Relaxed structures: In0.5Ga0.5As/GaP0.0625Sb0.9375 on GaP0.0625Sb0.9375(001)

Each layer is strained to the substrate's lattice, and an alloy is one quasirandom cell.

Bulk In0.5Ga0.5As, strained in its (001) plane (16 As, 8 Ga and 8 In atoms), relaxed in r2SCAN+rVV10:
32
Lattice="8.58 0 0 0 8.58 0 0 0 11.3164" pbc="T T T"
Ga 8.541 4.327 0.637
Ga 4.322 4.322 0.652
Ga 4.326 8.543 0.671
In 8.546 8.547 0.659
As 2.141 4.289 1.898
As 2.255 0.003 2.012
As 6.432 4.395 2.013
As 6.326 8.476 2.124
In 2.185 2.185 3.485
In 6.397 2.181 3.493
In 2.182 6.397 3.476
Ga 6.399 6.398 3.48
As 8.472 6.433 4.832
As 0.004 2.141 4.951
As 4.4 6.327 4.95
As 4.29 2.255 5.071
Ga 4.33 4.33 6.423
In 8.545 4.326 6.41
In 4.326 8.544 6.424
In 8.54 8.539 6.415
As 2.251 4.4 7.778
As 6.332 4.291 7.89
As 2.141 8.471 7.89
As 6.435 0.002 8
In 2.179 2.18 9.243
Ga 2.179 6.4 9.232
Ga 6.403 6.404 9.249
Ga 6.4 2.179 9.264
As 0.002 6.331 10.506
As 8.475 2.251 10.609
As 4.291 6.434 10.609
As 4.396 2.141 10.714

A superlattice of the two layers (24 As, 36 Ga, 12 In, 2 P and 22 Sb atoms), relaxed in r2SCAN:
96
Lattice="8.58 0 0 0 8.58 0 0 0 35.1835" pbc="T T T"
Ga 0.02 4.31 0.57
Ga 4.267 4.305 0.57
Ga 4.306 8.558 0.668
In 8.556 8.564 0.722
As 2.146 4.291 1.909
As 6.429 4.375 1.916
As 2.266 0.002 2.059
As 6.307 8.489 2.128
Ga 6.393 6.374 3.44
In 2.192 2.194 3.508
In 6.393 2.202 3.484
In 2.185 6.389 3.499
As 8.458 6.424 4.821
As 4.413 6.314 4.949
As 8.577 2.146 4.951
As 4.3 2.264 5.082
Ga 4.337 4.332 6.437
In 8.541 4.327 6.416
In 4.334 8.541 6.423
In 8.532 8.535 6.412
As 2.252 4.401 7.784
As 6.334 4.292 7.901
As 2.141 8.472 7.894
As 6.436 0.005 8.01
Ga 2.183 6.397 9.242
In 2.185 2.186 9.261
Ga 6.401 2.185 9.281
Ga 6.403 6.403 9.255
As 8.577 6.323 10.511
As 8.472 2.266 10.624
As 4.299 6.429 10.626
As 4.405 2.15 10.741
Ga 4.338 4.33 12.017
Ga 8.527 4.337 11.99
Ga 4.335 8.539 12.001
In 8.544 8.546 11.954
As 2.138 4.296 13.233
As 2.239 0 13.301
As 6.437 4.404 13.435
As 6.351 8.467 13.442
In 2.163 2.168 14.78
In 2.159 6.416 14.789
In 6.418 2.128 14.858
Ga 6.413 6.455 14.888
As 0.034 2.118 16.33
As 4.342 6.443 16.298
As 8.521 6.46 16.261
As 4.255 2.132 16.369
Ga 4.293 4.304 17.602
Ga 8.576 4.303 17.565
Ga 0.117 8.566 17.676
Ga 4.166 8.565 17.693
Sb 2.135 4.308 19.087
Sb 6.443 4.287 19.109
P 2.138 8.56 19.057
Sb 6.435 8.578 19.102
Ga 2.138 1.992 20.453
Ga 2.137 6.587 20.482
Ga 6.437 2.136 20.617
Ga 6.437 6.44 20.617
Sb 0.034 2.116 22.08
Sb 4.252 2.116 22.074
Sb 0.027 6.463 22.09
Sb 4.258 6.462 22.083
Ga 0.002 0.001 23.641
Ga 4.286 0.001 23.64
Ga 0.025 4.288 23.6
Ga 4.262 4.288 23.598
Sb 6.436 0.001 25.158
Sb 2.144 4.289 25.159
Sb 6.435 4.288 25.156
Sb 2.142 8.579 25.162
Ga 2.142 2.144 26.68
Ga 6.44 2.12 26.716
Ga 2.142 6.434 26.683
Ga 6.44 6.46 26.717
Sb 0.027 2.122 28.243
Sb 4.265 2.112 28.226
Sb 0.028 6.458 28.248
Sb 4.265 6.469 28.231
Ga 0.008 4.287 29.734
Ga 4.283 4.287 29.687
Ga 0.155 0.003 29.843
Ga 4.142 0.004 29.84
P 2.15 0.008 31.244
Sb 6.437 0.002 31.234
Sb 2.168 4.283 31.233
Sb 6.413 4.287 31.221
Ga 2.164 6.579 32.62
Ga 2.165 2.002 32.658
Ga 6.417 6.434 32.745
Ga 6.417 2.145 32.752
Sb 0.014 2.18 34.209
Sb 0.031 6.405 34.172
Sb 4.26 6.473 34.241
Sb 4.28 2.103 34.279
